Relaxed surfaces of SiO2 (C2/c)

Miller indices refer to the conventional cell with roughly a = 7.1 Å, b = 12.4 Å, c = 7.2 Å, beta = 120.3°. A slab's termination, or an adsorbate's site, needn't be the most stable one. Unless it was free, the lattice is the bulk crystal's, which may come from another functional.

A (010) slab (64 O and 32 Si atoms), relaxed in r2SCAN with the first 30 atoms held:
96
Lattice="7.1465 0 0 0.1112 12.4114 0 0 0 26.1768" pbc="T T F"
O 3.573 0 11.774
O 5.388 3.103 11.774
O 0.056 6.206 11.774
O 1.87 9.309 11.774
Si 2.834 0.45 13.119
O 6.43 1.068 13.058
O 2.531 2.035 13.058
Si 6.127 2.653 13.119
Si 6.463 6.656 13.119
O 2.912 7.274 13.058
O 6.16 8.241 13.058
Si 2.609 8.858 13.119
O 2.722 4.654 13.209
O 6.351 10.86 13.209
O 0.356 3.48 13.312
O 5.087 5.829 13.312
O 3.985 9.685 13.312
O 1.57 12.035 13.312
Si 1.913 3.359 13.733
Si 3.53 5.95 13.733
Si 5.542 9.564 13.733
Si 7.159 12.156 13.733
O 3.787 0.144 14.398
O 5.174 2.959 14.398
O 0.269 6.35 14.398
O 1.657 9.165 14.398
O 2.028 3.247 15.347
O 3.415 6.062 15.347
O 5.657 9.452 15.347
O 7.044 12.268 15.347
O 4.012 3.675 6.666
O 4.834 10.8 6.664
O 0.197 10.171 6.752
O 5.856 7.993 6.922
O 2.402 11.495 6.936
O 6.08 5.355 6.997
O 1.247 6.872 6.99
Si 5.882 9.597 7.132
O 4.136 1.041 7.243
Si 6.936 6.767 7.428
Si 3.875 11.843 7.471
Si 4.735 4.805 7.579
Si 3.7 2.499 7.74
Si 1.163 10.921 7.787
O 2.209 2.611 8.334
O 3.822 5.893 8.298
O 0.403 12.233 8.414
O 5.618 9.779 8.704
O 4.752 3.386 8.914
O 1.577 9.924 9.036
O 6.767 6.549 9.127
O 3.7 11.804 9.099
Si 1.606 2.942 9.826
Si 3.652 6.446 9.816
Si 0.034 0.249 9.947
O 0.756 4.305 9.979
O 4.397 7.83 10.144
Si 5.398 9.084 10.112
O 5.608 0.418 10.249
O 2.103 6.567 10.196
O 0.73 1.673 10.288
Si 0.606 5.943 10.254
Si 4.476 11.823 10.52
Si 4.419 3.675 10.622
O 6.893 8.854 10.639
Si 0.997 9.873 10.563
O 2.958 3.029 10.721
O 4.381 5.274 10.701
O 0.664 11.441 10.872
O 4.768 10.305 10.952
Si 3.737 0.214 16.017
Si 5.176 2.889 16.025
Si 0.219 6.421 16.017
Si 1.658 9.093 16.02
O 2.182 0.267 16.381
O 6.754 2.79 16.422
O 5.811 6.463 16.383
O 3.235 8.981 16.435
O 4.47 1.546 16.53
O 0.946 7.755 16.531
Si 1.067 3.532 16.621
Si 4.379 5.788 16.628
Si 4.697 9.734 16.619
Si 0.865 11.994 16.625
O 4.523 4.179 16.734
O 0.891 5.126 16.721
O 1.015 10.387 16.732
O 4.512 11.328 16.72
O 0.162 0.327 17.925
O 3.784 6.536 17.923
O 1.478 2.709 17.951
O 5.104 8.917 17.953
Si 3.756 8.078 18.446
Si 0.148 1.86 18.467
O 6.261 2.404 19.419
O 2.72 8.619 19.396

A (001) slab (64 O and 32 Si atoms), relaxed in r2SCAN with the first 42 atoms held:
96
Lattice="7.1539 0 0 0.0147 12.3824 0 0 0 26.1314" pbc="T T F"
Si 6.025 4.651 11.064
O 2.102 5.683 11.138
Si 2.456 10.842 11.064
O 5.686 11.875 11.138
Si 4.529 0.631 11.258
Si 0.96 6.822 11.258
O 6.657 6.115 11.37
O 3.088 12.306 11.37
O 4.491 4.619 11.514
O 0.921 10.811 11.514
O 2.324 3.124 11.658
O 5.908 9.315 11.658
Si 0.868 2.417 11.77
Si 4.452 8.608 11.77
O 6.879 3.555 11.891
O 3.31 9.746 11.891
Si 2.956 4.588 11.964
Si 6.54 10.779 11.964
O 4.805 1.503 12.582
O 1.236 7.695 12.582
O 0.818 1.455 13.066
O 4.402 7.646 13.066
O 2.858 4.881 13.549
O 6.442 11.072 13.549
Si 4.601 1.735 14.167
O 5.673 5.648 14.24
Si 1.031 7.927 14.167
O 2.103 11.839 14.24
Si 1.676 1.016 14.361
Si 5.26 7.207 14.361
O 3.017 1.922 14.473
O 6.601 8.113 14.473
O 5.397 3.047 14.617
O 1.827 9.239 14.617
O 0.623 4.173 14.761
O 4.207 10.365 14.761
Si 1.964 5.079 14.873
Si 5.549 11.27 14.873
O 5.121 0.447 14.994
O 1.551 6.638 14.994
Si 6.193 4.36 15.067
Si 2.624 10.551 15.067
O 6.479 4.823 6.859
O 4.221 10.486 7.533
O 1.317 9.277 7.806
O 4.688 0.398 7.924
O 0.088 2.466 8.021
O 3.802 3.074 8.018
Si 7.075 4.107 8.065
O 3.513 8.133 8.082
Si 2.929 9.633 8.158
Si 5.552 11.364 8.198
Si 3.15 4.492 8.303
O 1.601 4.592 8.38
O 6.125 7.551 8.423
O 7.002 12.228 8.366
O 2.224 1.015 8.536
Si 3.751 1.513 8.588
O 4.069 5.722 8.622
Si 0.623 1.202 8.837
Si 0.1 8.708 8.793
Si 4.594 7.279 8.892
O 6.236 10.019 8.94
O 6.309 4.358 9.516
O 2.715 10.465 9.534
O 0.903 7.949 10.042
O 4.428 1.681 10.055
O 0.555 1.503 10.453
O 4.328 7.657 10.456
O 0.686 1.164 15.65
O 4.495 7.505 15.757
O 6.476 10.812 16.144
O 2.779 4.63 16.16
O 5.939 4.627 16.606
O 2.432 10.883 16.614
O 0.597 8.493 16.979
Si 0.387 1.651 17.188
O 3.51 2.34 17.297
O 1.027 3.088 17.374
Si 1.492 7.255 17.432
Si 4.603 7.7 17.378
Si 6.828 9.789 17.376
O 5.946 1.28 17.607
Si 2.549 3.765 17.583
O 2.975 7.715 17.745
Si 4.376 1.174 17.826
O 0.693 5.985 17.801
O 5.367 9.14 17.761
Si 1.972 11.634 17.95
O 1.221 0.639 18.129
Si 6.284 5.193 18.121
O 5.374 6.583 18.169
O 3.608 12.229 18.335
O 0.725 10.591 18.404
O 2.97 4.507 18.839
O 6.298 4.182 19.255
